Relaxed surfaces of GeNiCu2 (P-3m1)

Miller indices refer to the conventional cell with roughly a = 5.1 Å, c = 6.3 Å. A slab's termination, or an adsorbate's site, needn't be the most stable one. Unless it was free, the lattice is the bulk crystal's, which may come from another functional.

A (0001) slab (12 Cu, 6 Ge and 6 Ni atoms, net moment 2.4 μB), relaxed in r2SCAN:
24
Lattice="5.1069 0 0 -2.5535 4.4227 0 0 0 24.7162" pbc="T T F"
Cu 0 1.49 7.117
Ge 2.553 1.474 7.086
Cu -1.263 3.678 7.117
Cu 1.263 3.678 7.117
Ge 0 0 9.171
Ni 2.553 0.013 9.212
Ni 1.288 2.205 9.212
Ni 3.819 2.205 9.212
Ge 0 2.948 11.153
Cu 1.289 0.744 11.326
Cu 3.818 0.744 11.326
Cu 2.553 2.935 11.326
Cu 0 1.488 13.39
Cu -1.265 3.679 13.39
Cu 1.265 3.679 13.39
Ge 2.553 1.474 13.563
Ge 0 0 15.545
Ni -1.265 2.218 15.504
Ni 1.265 2.218 15.504
Ni 0 4.409 15.504
Cu 1.29 0.745 17.599
Cu 3.817 0.745 17.599
Ge 0 2.948 17.631
Cu 2.553 2.933 17.599

A (20-21) slab (30 Cu, 15 Ge and 15 Ni atoms, net moment 1.9 μB), relaxed in r2SCAN:
60
Lattice="5.1069 0 0 2.5535 13.3965 0 0 0 22.5794" pbc="T T F"
Ge 2.553 1.379 6.89
Ge 2.554 10.634 6.968
Cu 1.31 3.692 7.103
Cu 3.796 3.692 7.104
Ge 5.107 5.912 7.08
Cu 3.831 8.244 7.087
Cu 6.382 8.245 7.088
Cu 5.107 10.465 7.065
Cu 5.107 1.465 7.156
Ni 2.553 5.94 7.223
Ni 3.856 12.69 7.282
Ni 6.358 12.689 7.281
Ge 2.554 7.357 9.1
Cu 1.28 0.821 9.238
Cu 3.827 0.821 9.238
Cu 2.553 3.008 9.196
Ge 5.106 3.146 9.191
Cu 5.107 7.479 9.214
Cu 3.809 9.7 9.166
Cu 6.407 9.7 9.167
Ni 2.553 11.918 9.234
Ge 5.107 11.927 9.232
Ni 1.272 5.24 9.253
Ni 3.835 5.24 9.253
Cu 2.554 8.972 11.238
Cu 2.553 0.044 11.341
Cu 1.265 2.248 11.294
Cu 3.842 2.248 11.294
Ge 2.553 4.508 11.29
Ni 5.107 4.508 11.29
Cu 3.842 6.768 11.285
Cu 6.372 6.768 11.285
Ge 5.107 9.107 11.303
Ni 3.83 11.206 11.29
Ni 6.384 11.206 11.29
Ge 2.553 13.306 11.277
Ni 1.272 3.776 13.326
Ni 3.835 3.776 13.327
Cu 3.827 8.196 13.342
Cu 6.387 8.195 13.341
Ge 2.553 10.485 13.348
Ni 5.107 10.494 13.346
Cu 5.106 1.537 13.366
Ge 5.108 5.87 13.389
Cu 2.554 6.008 13.384
Cu 3.852 12.713 13.413
Cu 6.361 12.713 13.413
Ge 2.553 1.659 13.48
Ni 3.804 9.723 15.298
Ni 6.41 9.723 15.298
Ni 2.554 3.076 15.357
Cu 5.107 7.551 15.424
Cu 1.276 0.772 15.492
Cu 3.832 0.772 15.492
Ge 5.107 3.105 15.499
Cu 1.311 5.324 15.476
Cu 3.797 5.325 15.476
Cu 2.553 11.948 15.515
Ge 5.107 11.779 15.611
Ge 2.554 7.637 15.689

A (10-11) slab (36 Cu, 18 Ge and 18 Ni atoms, net moment 1.2 μB), relaxed in r2SCAN:
72
Lattice="5.1069 0 0 0 15.432 0 0 0 25.0123" pbc="T T F"
Ge 0 0.095 7.214
Ni 2.553 0.105 7.292
Cu 1.28 2.262 7.705
Cu 3.827 2.262 7.705
Cu 1.271 10.064 7.834
Cu 3.836 10.064 7.834
Cu 0 4.323 8.235
Ge 2.553 4.479 8.16
Ge 0 8.062 8.232
Ge 0 12.202 8.22
Cu 2.553 12.161 8.182
Ni 1.251 14.193 8.901
Ni 3.856 14.193 8.901
Ni 1.284 6.328 9.04
Ni 3.823 6.328 9.04
Cu 2.553 8.505 9.32
Ge 2.553 0.839 9.451
Cu 0 0.959 9.617
Cu 1.306 3.096 10.101
Cu 3.801 3.096 10.101
Cu 1.267 10.751 10.129
Cu 3.84 10.751 10.129
Ni 0 12.893 10.663
Ge 2.553 12.918 10.662
Ge 0 5.207 10.756
Ni 2.553 5.165 10.819
Cu 1.285 7.412 11.271
Cu 3.822 7.412 11.271
Cu 1.269 15.059 11.321
Cu 3.837 15.059 11.321
Cu 2.553 1.778 11.885
Cu 0 9.46 11.875
Ge 2.553 9.543 11.91
Ge 0 1.914 11.996
Ni 1.273 11.634 12.46
Ni 3.834 11.634 12.46
Ni 1.273 3.909 12.553
Ni 3.834 3.909 12.553
Ge 0 13.629 13.016
Ge 2.553 5.999 13.102
Cu 0 6.083 13.137
Cu 2.553 13.765 13.127
Cu 1.269 0.484 13.692
Cu 3.837 0.484 13.692
Cu 1.285 8.131 13.741
Cu 3.822 8.131 13.741
Ni 2.553 10.378 14.193
Ni 0 2.65 14.349
Ge 0 10.336 14.257
Ge 2.553 2.625 14.35
Cu 1.267 4.792 14.884
Cu 3.84 4.792 14.884
Cu 1.306 12.447 14.911
Cu 3.801 12.447 14.911
Cu 0 14.584 15.395
Ge 2.553 14.704 15.561
Cu 2.553 7.038 15.692
Ni 1.284 9.215 15.973
Ni 3.823 9.215 15.973
Ni 1.251 1.35 16.111
Ni 3.856 1.35 16.111
Ge 0 3.341 16.792
Cu 2.553 3.382 16.83
Ge 0 7.481 16.781
Cu 0 11.22 16.777
Ge 2.553 11.064 16.852
Cu 1.271 5.479 17.178
Cu 3.836 5.479 17.178
Cu 1.28 13.281 17.307
Cu 3.827 13.281 17.307
Ni 2.553 0.006 17.72
Ge 0 0.016 17.798
